Relaxed structures from a DFT study of interstitial Pt in GeSi3 (P-4m2)

They can include metastable forms and reference structures, such as a clean host or a free molecule. Learned potentials proposed many of the starting structures, and made any amorphous part.

A periodic cell (Ge12PtSi36), relaxed in r2SCAN:
49
Lattice="-3.8855 -7.7711 -5.4926 3.8855 -7.7711 5.4926 -7.7711 3.8855 5.4926" pbc="T T T"
Si -5.819 -5.819 -2.753
Si -1.902 -11.612 -1.408
Si -5.837 -7.773 -1.445
Si -1.941 -7.766 -1.439
Si -5.836 -3.885 -1.436
Si -1.931 -3.875 -1.423
Ge -3.892 -7.836 -0.054
Ge -3.895 -3.934 -0.052
Ge -7.76 -3.877 -0.011
Ge -11.604 -3.822 0.05
Si 0.017 -5.759 1.249
Si -3.943 -5.89 1.309
Si 0.013 -13.532 1.408
Si -3.888 -9.769 1.353
Si 0.014 -9.645 1.411
Si -7.78 -5.827 1.374
Si -3.9 -2.052 1.406
Si -7.774 -1.943 1.392
Si 0.006 -1.897 1.41
Si -5.808 -9.717 2.729
Si -1.965 -9.735 2.712
Si -9.707 -5.81 2.734
Si -5.838 -5.841 2.709
Si -2.067 -5.776 2.665
Si -5.839 -1.954 2.74
Si -9.705 -1.927 2.748
Si -1.953 -1.942 2.728
Pt 0.005 -6.716 3.413
Si -1.974 -3.883 4.049
Si -5.818 -11.642 4.087
Si -5.833 -7.767 4.066
Si -2.052 -7.82 4.069
Si 2.048 -7.804 4.124
Si -5.828 -3.906 4.051
Si -5.815 0.012 4.059
Ge -7.766 -3.86 5.439
Ge -0.006 -3.943 5.436
Ge -3.917 -7.757 5.515
Ge -7.753 -7.704 5.506
Ge -3.896 -3.893 5.467
Ge -3.877 0.007 5.468
Ge -7.757 0.099 5.457
Ge -0.006 -7.846 5.637
Si -3.837 -1.951 6.835
Si -3.877 -5.816 6.888
Si 0.001 -5.836 6.911
Si -5.803 -5.818 8.243
Si -1.94 -5.808 8.239
Si -5.689 -1.864 8.214

A periodic cell (Ge12PtSi36), relaxed in r2SCAN:
49
Lattice="-3.8855 -7.7711 -5.4926 3.8855 -7.7711 5.4926 -7.7711 3.8855 5.4926" pbc="T T T"
Ge -3.868 -7.877 -5.344
Si -5.799 -5.825 -2.746
Si -1.946 -11.67 -1.447
Si -5.79 -7.776 -1.435
Si -1.925 -7.783 -1.449
Si -5.797 -3.885 -1.408
Si -1.926 -3.899 -1.436
Ge -3.851 -7.778 -0.031
Ge -7.728 -7.697 -0.033
Ge -3.852 -3.896 -0.015
Ge -7.701 -3.841 0.043
Si -3.804 -9.739 1.332
Si -0.043 -5.907 1.309
Si 0.028 -13.63 1.417
Si 0.027 -9.783 1.358
Si -7.738 -5.801 1.407
Si -3.87 -5.844 1.374
Si 0.014 -2.079 1.414
Si -3.864 -1.96 1.385
Si -7.731 -1.895 1.405
Si 1.842 -5.788 2.65
Si -1.897 -9.731 2.728
Si -5.655 -9.646 2.709
Si -1.932 -5.856 2.714
Si -9.694 -5.841 2.73
Si -5.795 -5.819 2.735
Si -1.931 -1.969 2.739
Si -9.678 -1.945 2.736
Si -5.792 -1.936 2.745
Si -5.706 -11.695 4.112
Si -1.918 -7.783 4.067
Si 1.881 -7.832 4.066
Si -5.753 -7.739 4.078
Si -5.801 -3.888 4.056
Si -1.921 -3.919 4.054
Si -5.789 0.001 4.069
Ge -7.745 -7.846 5.436
Ge -7.755 -3.967 5.44
Ge -3.857 -3.878 5.446
Ge -7.755 -0.066 5.438
Ge 0.006 -7.773 5.507
Ge -3.839 -7.723 5.505
Ge 0.017 -3.913 5.464
Si -3.852 -1.895 6.756
Si -3.841 -5.782 6.9
Si 0.037 -5.834 6.885
Si -5.815 -5.863 8.204
Si -1.891 -5.827 8.24
Pt -3.851 -2.741 8.983

A periodic cell (Ge12PtSi36, charge +1, atomic moments summing to 0.5 μB), relaxed in r2SCAN:
49
Lattice="-3.8855 -7.7711 -5.4926 3.8855 -7.7711 5.4926 -7.7711 3.8855 5.4926" pbc="T T T"
Pt -3.063 -7.781 -3.25
Si -5.876 -5.791 -2.747
Si -1.981 -11.677 -1.379
Si -5.772 -7.769 -1.438
Si -5.862 -3.875 -1.38
Si -1.985 -3.876 -1.374
Si -1.902 -7.782 -1.231
Ge -7.805 -3.887 0.023
Ge -3.917 -3.892 0.017
Ge -3.888 -7.767 0.07
Si -0.081 -13.482 1.377
Si -3.898 -9.726 1.431
Si -0.014 -9.734 1.423
Si -7.735 -5.862 1.382
Si -3.883 -5.814 1.433
Si 0.002 -5.808 1.415
Si -0.067 -2.067 1.364
Si -7.752 -1.921 1.389
Si -3.902 -1.946 1.399
Si -5.841 -9.716 2.74
Si 1.923 -9.735 2.739
Si -9.653 -5.936 2.727
Si -5.818 -5.827 2.748
Si -1.971 -1.972 2.741
Si -5.826 -1.946 2.735
Si -9.673 -1.838 2.723
Si -1.957 -9.712 2.76
Si -1.936 -5.816 2.753
Si -5.828 -11.667 4.061
Si -5.817 -7.773 4.071
Si -1.949 -7.761 4.08
Si 1.857 -7.771 4.051
Si -5.808 -3.885 4.078
Si -1.953 -3.89 4.107
Si -5.801 -0.006 4.062
Ge -7.769 -7.721 5.425
Ge -7.756 -0.053 5.413
Ge -3.885 -7.761 5.476
Ge -0.031 -7.769 5.502
Ge -7.691 -3.884 5.529
Ge -3.891 -3.896 5.501
Ge -0.022 -3.878 5.51
Ge -3.848 -0.016 5.455
Si -3.909 -5.838 6.893
Si -0.035 -5.826 6.892
Si -3.885 -1.944 6.881
Si -1.965 -5.838 8.222
Si -5.83 -1.925 8.22
Ge -3.936 -3.882 10.834

A periodic cell (Ge12PtSi36, charge +1, atomic moments summing to 0.5 μB), relaxed in r2SCAN:
49
Lattice="-3.8855 -7.7711 -5.4926 3.8855 -7.7711 5.4926 -7.7711 3.8855 5.4926" pbc="T T T"
Ge -3.922 -7.763 -5.444
Si -1.962 -9.723 -2.702
Si -5.84 -5.833 -2.733
Si -1.986 -5.789 -2.696
Si -1.955 -11.653 -1.353
Si -5.805 -7.762 -1.386
Si -1.911 -7.761 -1.388
Si -5.822 -3.882 -1.422
Si -1.979 -3.862 -1.339
Ge -7.835 -3.862 -0.163
Ge -3.892 -11.658 0.045
Ge -7.751 -7.772 -0.017
Ge -3.857 -7.776 0.009
Ge -0.025 -11.64 0.055
Ge -0.003 -7.752 0.07
Ge -3.93 -3.878 0.069
Ge -0.034 -3.876 0.061
Si -0.021 -13.588 1.435
Si -3.883 -9.708 1.424
Si -0.002 -9.702 1.449
Si -3.843 -5.859 1.432
Si -3.853 -1.903 1.437
Si -0.003 -1.933 1.445
Si -7.809 -5.928 1.457
Si 0.01 -5.811 1.459
Si -7.835 -1.817 1.454
Pt -6.692 -3.855 2.018
Si -5.835 -9.687 2.751
Si -1.944 -9.698 2.761
Si 1.932 -9.703 2.793
Si -5.753 -5.944 2.798
Si -1.921 -5.821 2.786
Si 1.953 -5.807 2.784
Si -1.925 -1.933 2.781
Si -5.753 -1.804 2.813
Si -5.936 -11.648 4.074
Si -1.932 -7.767 4.108
Si 1.934 -7.752 4.116
Si -1.925 -3.877 4.118
Si -5.858 -7.807 4.174
Si -5.805 -3.889 4.242
Si -5.865 0.055 4.183
Ge -0.001 -7.751 5.514
Ge -3.872 -7.736 5.481
Ge -3.832 -3.877 5.546
Si -3.901 -5.836 6.941
Si -0.017 -5.828 6.929
Si -3.888 -1.912 6.928
Si -1.964 -5.838 8.256

A periodic cell (Ge12PtSi36, charge +2), relaxed in HSE06:
49
Lattice="-3.8855 -7.7711 -5.4926 3.8855 -7.7711 5.4926 -7.7711 3.8855 5.4926" pbc="T T T"
Si -5.866 -5.82 -2.786
Si -2.009 -5.637 -2.839
Si -5.828 -7.779 -1.485
Si -5.799 -3.891 -1.414
Si -1.969 -11.668 -1.323
Si -1.961 -3.873 -1.323
Si -1.925 -7.724 -1.213
Ge -7.808 -3.901 -0.167
Ge -3.948 -7.771 -0.023
Ge -3.909 -3.886 0.034
Ge 0.04 -7.758 0.085
Si -0.06 -13.561 1.353
Si -3.897 -9.724 1.391
Si -0.004 -9.737 1.441
Si -7.737 -5.984 1.399
Si -3.88 -5.833 1.41
Si -0.053 -1.98 1.352
Si -3.898 -1.932 1.394
Si -7.747 -1.812 1.404
Si 0.015 -5.796 1.451
Pt -8.825 -3.901 2.148
Si -9.765 -6.043 2.633
Si -5.855 -9.7 2.686
Si -1.963 -9.706 2.733
Si -5.816 -5.856 2.74
Si -1.942 -5.822 2.741
Si -1.959 -1.972 2.713
Si -5.822 -1.933 2.735
Si 1.938 -9.73 2.754
Si -5.897 -11.664 4.009
Si -5.873 0.011 4.047
Si -5.868 -7.795 4.057
Si -1.926 -7.769 4.061
Si 1.947 -7.771 4.094
Si -5.872 -3.89 4.068
Si -1.975 -3.886 4.086
Ge -3.903 -7.745 5.375
Ge -3.899 -0.042 5.353
Ge -0.002 -7.773 5.474
Ge 3.882 -7.771 5.488
Ge -7.774 -7.731 5.479
Ge -3.93 -3.888 5.459
Ge -0.052 -3.89 5.498
Ge -7.767 -0.038 5.477
Si -3.929 -5.85 6.866
Si -0.036 -5.834 6.875
Si -3.914 -1.927 6.863
Si -1.986 -5.847 8.179
Si -5.815 -1.922 8.25

A periodic cell (Ge12PtSi36, charge +1, net moment 1 μB), relaxed in HSE06:
49
Lattice="-3.8855 -7.7711 -5.4926 3.8855 -7.7711 5.4926 -7.7711 3.8855 5.4926" pbc="T T T"
Ge -3.884 -7.774 -5.486
Si -1.998 -9.874 -2.799
Si -5.862 -5.824 -2.782
Si -2.022 -5.682 -2.757
Si -5.845 -7.78 -1.47
Si -5.779 -3.884 -1.436
Si -1.952 -11.671 -1.34
Si -1.943 -3.845 -1.345
Si -1.967 -7.707 -1.238
Ge -7.776 -3.917 -0.182
Ge -3.967 -7.784 -0.001
Ge -3.891 -3.888 0.022
Ge 0.016 -7.754 0.066
Si -0.042 -13.572 1.374
Si -3.907 -9.733 1.392
Si 0.003 -9.719 1.422
Si -7.738 -5.968 1.363
Si -3.885 -5.836 1.401
Si 0.016 -5.805 1.439
Si -0.04 -1.974 1.372
Si -3.9 -1.936 1.389
Si -7.755 -1.827 1.383
Pt -8.772 -3.899 2.129
Si -5.866 -9.713 2.697
Si -1.955 -9.705 2.726
Si -5.827 -5.852 2.728
Si -1.943 -5.824 2.738
Si -1.962 -1.965 2.717
Si -5.832 -1.929 2.724
Si 1.94 -9.71 2.752
Si 1.954 -5.809 2.762
Si -5.888 -11.668 4.016
Si -5.873 0.007 4.047
Si -5.867 -7.791 4.051
Si -1.935 -7.77 4.062
Si 1.947 -7.764 4.092
Si -5.882 -3.886 4.056
Si -1.972 -3.887 4.079
Ge -3.913 -7.751 5.395
Ge -3.915 -0.05 5.379
Ge -0.007 -7.774 5.478
Ge -7.769 -7.744 5.492
Ge -3.932 -3.893 5.456
Ge -0.04 -3.896 5.492
Ge -7.766 -0.025 5.489
Si -3.929 -5.845 6.854
Si -0.036 -5.836 6.875
Si -3.918 -1.944 6.857
Si -1.991 -5.846 8.182

A periodic cell (Ge12PtSi36), relaxed in HSE06:
49
Lattice="-3.8855 -7.7711 -5.4926 3.8855 -7.7711 5.4926 -7.7711 3.8855 5.4926" pbc="T T T"
Si -5.831 -5.814 -2.761
Si -1.984 -9.794 -2.71
Si -2.013 -5.72 -2.68
Si -1.912 -11.662 -1.351
Si -5.843 -7.764 -1.431
Si -5.738 -3.87 -1.437
Si -1.902 -3.835 -1.352
Si -1.999 -7.736 -1.22
Ge -7.716 -3.888 -0.163
Ge -3.885 -11.65 0.01
Ge -11.622 -3.878 0.037
Ge -3.851 -3.869 0.028
Ge -3.975 -7.769 0.056
Ge 0.012 -7.742 0.074
Si -7.708 -5.911 1.335
Si -7.716 -1.837 1.343
Si -0.004 -13.567 1.404
Si -3.891 -9.723 1.421
Si 0.036 -9.696 1.43
Si -3.865 -5.813 1.421
Si 0.038 -5.799 1.447
Si -0.001 -1.953 1.412
Si -3.872 -1.924 1.408
Pt -8.659 -3.862 2.197
Si -5.852 -9.71 2.733
Si -1.922 -9.691 2.744
Si -5.817 -5.826 2.739
Si -5.816 -1.909 2.73
Si -1.936 -1.943 2.745
Si 1.966 -9.689 2.779
Si -1.919 -5.809 2.759
Si -5.846 -11.655 4.052
Si -5.845 -7.768 4.066
Si -1.924 -7.755 4.089
Si 1.973 -7.75 4.116
Si -5.872 -3.864 4.068
Si -1.946 -3.872 4.098
Si -5.849 0.018 4.067
Ge -3.904 -7.72 5.437
Ge -3.913 -0.031 5.434
Ge 0.013 -7.758 5.504
Ge -7.747 -7.739 5.517
Ge -3.911 -3.875 5.476
Ge -7.744 0.002 5.519
Si -3.904 -5.815 6.872
Si -0.011 -5.818 6.895
Si -3.897 -1.937 6.873
Si -1.967 -5.822 8.211
Si -5.796 -1.922 8.276

A periodic cell (Ge12PtSi36, charge +4), relaxed in HSE06:
49
Lattice="-3.8855 -7.7711 -5.4926 3.8855 -7.7711 5.4926 -7.7711 3.8855 5.4926" pbc="T T T"
Pt -2.866 -7.777 -3.447
Si -5.901 -5.806 -2.718
Si -1.985 -11.719 -1.36
Si -5.809 -7.775 -1.412
Si -5.851 -3.863 -1.382
Si -2.005 -3.807 -1.335
Si -1.962 -7.726 -1.228
Ge -3.926 -7.761 0.049
Ge -7.781 -3.879 0.02
Ge -3.936 -3.9 0.022
Si -0.11 -13.511 1.447
Si -3.881 -9.718 1.426
Si -0.011 -9.738 1.435
Si -7.679 -5.857 1.375
Si -3.87 -5.823 1.433
Si -0.016 -5.844 1.407
Si -0.144 -2.018 1.375
Si -7.689 -1.925 1.402
Si -3.904 -1.949 1.399
Si -5.826 -9.716 2.713
Si -9.577 -5.941 2.705
Si -1.939 -5.836 2.742
Si -1.949 -9.706 2.753
Si -5.785 -5.854 2.755
Si -2.014 -1.958 2.758
Si -5.796 -1.934 2.755
Si -9.555 -1.847 2.792
Si -5.77 -11.669 4.035
Si -5.789 -7.806 4.085
Si -1.946 -7.77 4.093
Si 1.82 -7.752 4.079
Si -5.786 -3.895 4.055
Si -1.953 -3.908 4.088
Si -5.774 0.02 4.071
Ge -7.741 -7.733 5.424
Ge -7.717 -0.068 5.416
Ge -3.875 -7.754 5.487
Ge -0.044 -7.766 5.523
Ge -7.677 -3.918 5.466
Ge -3.881 -3.896 5.485
Ge -0.038 -3.857 5.488
Ge -3.856 -0.029 5.47
Si -3.885 -5.83 6.896
Si -0.024 -5.806 6.88
Si -3.878 -1.959 6.883
Si -5.824 -5.819 8.212
Si -1.945 -5.835 8.202
Si -5.829 -1.937 8.182
Ge -3.891 -3.924 10.747

A periodic cell (Ge12PtSi36, charge +3, net moment 1 μB), relaxed in HSE06:
49
Lattice="-3.8855 -7.7711 -5.4926 3.8855 -7.7711 5.4926 -7.7711 3.8855 5.4926" pbc="T T T"
Si -2.051 -9.842 -2.783
Si -5.888 -5.823 -2.785
Si -2.064 -5.706 -2.774
Si -5.845 -7.769 -1.465
Si -5.773 -3.888 -1.427
Si -1.943 -11.689 -1.349
Si -1.937 -3.858 -1.34
Si -1.932 -7.766 -1.241
Ge -7.802 -3.889 -0.221
Ge -3.958 -7.773 -0.024
Ge -3.893 -3.893 0.025
Ge 0.032 -7.769 0.064
Si -0.076 -13.577 1.364
Si -3.893 -9.733 1.382
Si -0.007 -9.732 1.438
Si -7.703 -5.951 1.41
Si -3.862 -5.839 1.403
Si 0.007 -5.816 1.442
Si -0.07 -1.957 1.367
Si -3.894 -1.929 1.388
Si -7.717 -1.826 1.413
Pt -8.766 -3.89 2.076
Si -5.853 -9.697 2.677
Si -1.968 -9.699 2.728
Si 1.933 -9.717 2.746
Si -5.79 -5.853 2.748
Si -1.942 -5.835 2.746
Si -1.979 -1.964 2.726
Si -5.804 -1.936 2.748
Si -5.909 -11.66 3.999
Si -5.865 -7.805 4.064
Si -1.933 -7.779 4.079
Si 1.937 -7.771 4.094
Si -5.86 -3.892 4.075
Si -1.971 -3.89 4.079
Si -5.873 0.025 4.058
Ge -3.918 -7.741 5.4
Ge -3.921 -0.031 5.389
Ge -0.005 -7.771 5.475
Ge 3.871 -7.77 5.482
Ge -7.771 -7.736 5.485
Ge -3.918 -3.891 5.453
Ge -0.04 -3.885 5.471
Ge -7.764 -0.035 5.493
Si -3.932 -5.835 6.876
Si -0.04 -5.826 6.863
Si -3.913 -1.942 6.868
Si -1.986 -5.843 8.172
Si -5.82 -1.941 8.232

A periodic cell (Ge12PtSi36, charge +2), relaxed in DD-RSH-CAM:
49
Lattice="-3.8855 -7.7711 -5.4926 3.8855 -7.7711 5.4926 -7.7711 3.8855 5.4926" pbc="T T T"
Si -5.864 -5.82 -2.788
Si -2.008 -5.642 -2.831
Si -5.829 -7.78 -1.493
Si -5.795 -3.891 -1.422
Si -1.968 -11.668 -1.325
Si -1.96 -3.872 -1.326
Si -1.933 -7.725 -1.217
Ge -7.801 -3.901 -0.169
Ge -3.954 -7.772 -0.02
Ge -3.909 -3.887 0.035
Ge 0.037 -7.757 0.083
Si -0.056 -13.562 1.36
Si -3.898 -9.724 1.398
Si -0.003 -9.735 1.447
Si -7.738 -5.98 1.396
Si -3.882 -5.834 1.417
Si -0.05 -1.98 1.359
Si -3.9 -1.932 1.401
Si -7.749 -1.815 1.401
Si 0.017 -5.795 1.457
Pt -8.822 -3.901 2.147
Si -9.765 -6.037 2.64
Si -5.856 -9.702 2.686
Si -1.962 -9.705 2.732
Si -5.82 -5.855 2.738
Si -1.942 -5.822 2.739
Si -1.959 -1.974 2.712
Si -5.826 -1.933 2.732
Si 1.939 -9.729 2.756
Si -5.892 -11.666 4.005
Si -5.874 0.01 4.04
Si -5.869 -7.796 4.051
Si -1.925 -7.768 4.055
Si 1.95 -7.771 4.091
Si -5.874 -3.889 4.062
Si -1.976 -3.886 4.082
Ge -3.903 -7.744 5.373
Ge -3.899 -0.042 5.352
Ge -0.001 -7.773 5.474
Ge -7.772 -7.731 5.48
Ge -3.932 -3.888 5.458
Ge -0.053 -3.89 5.498
Ge -7.765 -0.038 5.478
Si -3.931 -5.85 6.87
Si -0.037 -5.834 6.881
Si -3.915 -1.926 6.867
Si -1.988 -5.847 8.178
Si -5.813 -1.922 8.252
Ge -3.884 -3.886 10.981

A periodic cell (Ge12PtSi36, charge +1, net moment 1 μB), relaxed in DD-RSH-CAM:
49
Lattice="-3.8855 -7.7711 -5.4926 3.8855 -7.7711 5.4926 -7.7711 3.8855 5.4926" pbc="T T T"
Ge -3.88 -7.775 -5.484
Si -1.997 -9.87 -2.793
Si -5.861 -5.823 -2.784
Si -2.021 -5.685 -2.752
Si -5.847 -7.78 -1.478
Si -5.775 -3.883 -1.444
Si -1.951 -11.671 -1.343
Si -1.942 -3.844 -1.35
Si -1.974 -7.708 -1.24
Ge -7.77 -3.916 -0.182
Ge -3.973 -7.785 0.002
Ge -3.89 -3.888 0.023
Ge 0.014 -7.754 0.063
Si -0.039 -13.573 1.38
Si -3.909 -9.734 1.399
Si 0.004 -9.718 1.426
Si -7.74 -5.966 1.362
Si -3.886 -5.837 1.407
Si 0.017 -5.806 1.446
Si -0.038 -1.975 1.379
Si -3.901 -1.936 1.395
Si -7.757 -1.829 1.382
Pt -8.772 -3.899 2.13
Si -5.868 -9.715 2.698
Si -1.954 -9.704 2.724
Si -5.831 -5.85 2.727
Si -1.943 -5.824 2.737
Si -1.962 -1.965 2.716
Si -5.835 -1.929 2.721
Si 1.941 -9.708 2.754
Si 1.955 -5.809 2.764
Si -5.884 -11.669 4.013
Si -5.868 -7.791 4.044
Si -5.874 0.008 4.04
Si -1.935 -7.769 4.057
Si 1.95 -7.763 4.09
Si -5.883 -3.885 4.05
Si -1.972 -3.887 4.074
Ge -3.914 -7.75 5.393
Ge -3.916 -0.051 5.378
Ge -0.006 -7.775 5.477
Ge -7.767 -7.745 5.493
Ge -3.932 -3.894 5.454
Ge -0.04 -3.896 5.492
Ge -7.765 -0.026 5.49
Si -3.931 -5.846 6.858
Si -0.037 -5.837 6.881
Si -3.919 -1.944 6.861
Si -1.992 -5.845 8.181

A periodic cell (Ge12PtSi36), relaxed in DD-RSH-CAM:
49
Lattice="-3.8855 -7.7711 -5.4926 3.8855 -7.7711 5.4926 -7.7711 3.8855 5.4926" pbc="T T T"
Si -5.831 -5.814 -2.763
Si -1.983 -9.793 -2.708
Si -2.012 -5.72 -2.677
Si -1.91 -11.663 -1.355
Si -5.845 -7.763 -1.438
Si -5.735 -3.869 -1.445
Si -1.9 -3.833 -1.357
Si -2.005 -7.737 -1.221
Ge -7.712 -3.887 -0.162
Ge -3.884 -11.65 0.01
Ge -11.62 -3.879 0.038
Ge -3.85 -3.871 0.029
Ge -3.981 -7.77 0.06
Ge 0.012 -7.742 0.072
Si -7.71 -5.91 1.337
Si -7.719 -1.836 1.346
Si -0.002 -13.568 1.409
Si -3.893 -9.724 1.428
Si 0.036 -9.695 1.435
Si -3.866 -5.813 1.428
Si 0 -1.953 1.419
Si -3.873 -1.925 1.413
Si 0.039 -5.8 1.453
Pt -8.66 -3.862 2.198
Si -5.853 -9.712 2.734
Si -1.921 -9.69 2.743
Si -5.819 -5.825 2.738
Si -5.818 -1.91 2.728
Si -1.936 -1.943 2.745
Si 1.967 -9.687 2.78
Si -1.918 -5.809 2.759
Si -5.844 -11.656 4.048
Si -5.846 -7.767 4.058
Si -1.925 -7.754 4.084
Si 1.974 -7.75 4.113
Si -5.871 -3.864 4.062
Si -1.944 -3.872 4.092
Si -5.85 0.019 4.059
Ge -3.906 -7.719 5.436
Ge -3.915 -0.032 5.433
Ge 0.013 -7.759 5.504
Ge -7.745 -7.739 5.518
Ge -3.91 -3.876 5.474
Ge -7.742 0.002 5.52
Si -3.905 -5.815 6.876
Si -0.012 -5.819 6.899
Si -3.897 -1.938 6.877
Si -1.968 -5.821 8.21
Si -5.795 -1.922 8.277

A periodic cell (Ge12PtSi36, charge +4), relaxed in DD-RSH-CAM:
49
Lattice="-3.8855 -7.7711 -5.4926 3.8855 -7.7711 5.4926 -7.7711 3.8855 5.4926" pbc="T T T"
Pt -2.866 -7.776 -3.446
Si -5.896 -5.805 -2.721
Si -1.984 -11.72 -1.366
Si -5.807 -7.775 -1.421
Si -5.854 -3.863 -1.385
Si -2.003 -3.804 -1.339
Si -1.953 -7.728 -1.236
Ge -3.921 -7.763 0.043
Ge -7.784 -3.879 0.024
Ge -3.936 -3.902 0.021
Si -0.103 -13.507 1.449
Si -3.881 -9.717 1.431
Si -0.01 -9.741 1.44
Si -7.684 -5.858 1.384
Si -3.87 -5.825 1.436
Si -0.016 -5.844 1.409
Si -0.136 -2.019 1.377
Si -7.694 -1.922 1.412
Si -3.903 -1.949 1.405
Si -5.826 -9.717 2.712
Si -9.585 -5.944 2.708
Si -1.938 -5.837 2.74
Si -1.947 -9.706 2.753
Si -5.786 -5.857 2.753
Si -2.008 -1.96 2.753
Si -5.796 -1.933 2.754
Si -9.562 -1.844 2.795
Si -5.777 -11.667 4.035
Si -5.787 -3.895 4.048
Si -5.79 -7.807 4.08
Si -1.945 -7.769 4.089
Si 1.819 -7.749 4.071
Si -1.953 -3.908 4.081
Si -5.775 0.022 4.067
Ge -7.743 -7.733 5.422
Ge -7.718 -0.07 5.415
Ge -3.875 -7.754 5.488
Ge -0.042 -7.766 5.525
Ge -7.675 -3.921 5.469
Ge -3.881 -3.897 5.484
Ge -0.037 -3.856 5.487
Ge -3.854 -0.03 5.469
Si -3.885 -5.829 6.903
Si -0.024 -5.804 6.887
Si -3.88 -1.959 6.889
Si -5.824 -5.818 8.214
Si -1.945 -5.832 8.204
Si -5.831 -1.936 8.181
Ge -3.898 -3.922 10.754

A periodic cell (Ge12PtSi36, charge +3, net moment 1 μB), relaxed in DD-RSH-CAM:
49
Lattice="-3.8855 -7.7711 -5.4926 3.8855 -7.7711 5.4926 -7.7711 3.8855 5.4926" pbc="T T T"
Si -2.045 -9.842 -2.776
Si -5.888 -5.819 -2.787
Si -2.06 -5.709 -2.765
Si -5.851 -7.769 -1.474
Si -5.757 -3.887 -1.427
Si -1.94 -11.685 -1.344
Si -1.931 -3.86 -1.339
Si -1.943 -7.766 -1.245
Ge -7.787 -3.887 -0.222
Ge -3.967 -7.78 -0.027
Ge -3.883 -3.89 0.034
Ge 0.025 -7.769 0.062
Si -0.071 -13.576 1.372
Si -3.896 -9.733 1.389
Si -0.005 -9.73 1.445
Si -7.707 -5.946 1.394
Si -3.862 -5.845 1.406
Si 0.015 -5.818 1.45
Si -0.064 -1.958 1.373
Si -3.899 -1.924 1.398
Si -7.723 -1.831 1.401
Pt -8.769 -3.891 2.075
Si -5.858 -9.701 2.677
Si -1.968 -9.701 2.729
Si -5.797 -5.853 2.738
Si -1.939 -5.834 2.743
Si -1.977 -1.968 2.723
Si -5.815 -1.937 2.745
Si 1.933 -9.717 2.752
Si -5.901 -11.661 4.002
Si -5.874 0.026 4.05
Si -5.864 -7.804 4.057
Si -1.93 -7.778 4.076
Si 1.942 -7.77 4.095
Si -5.87 -3.895 4.068
Si -1.972 -3.892 4.079
Ge -3.917 -7.741 5.396
Ge -3.925 -3.888 5.449
Ge -3.923 -0.032 5.385
Ge -0.004 -7.77 5.475
Ge 3.879 -7.769 5.485
Ge -7.765 -7.735 5.487
Ge -0.041 -3.885 5.473
Ge -7.758 -0.036 5.496
Si -3.941 -5.835 6.871
Si -0.045 -5.827 6.871
Si -3.917 -1.94 6.867
Si -1.997 -5.84 8.169
Si -5.814 -1.937 8.241
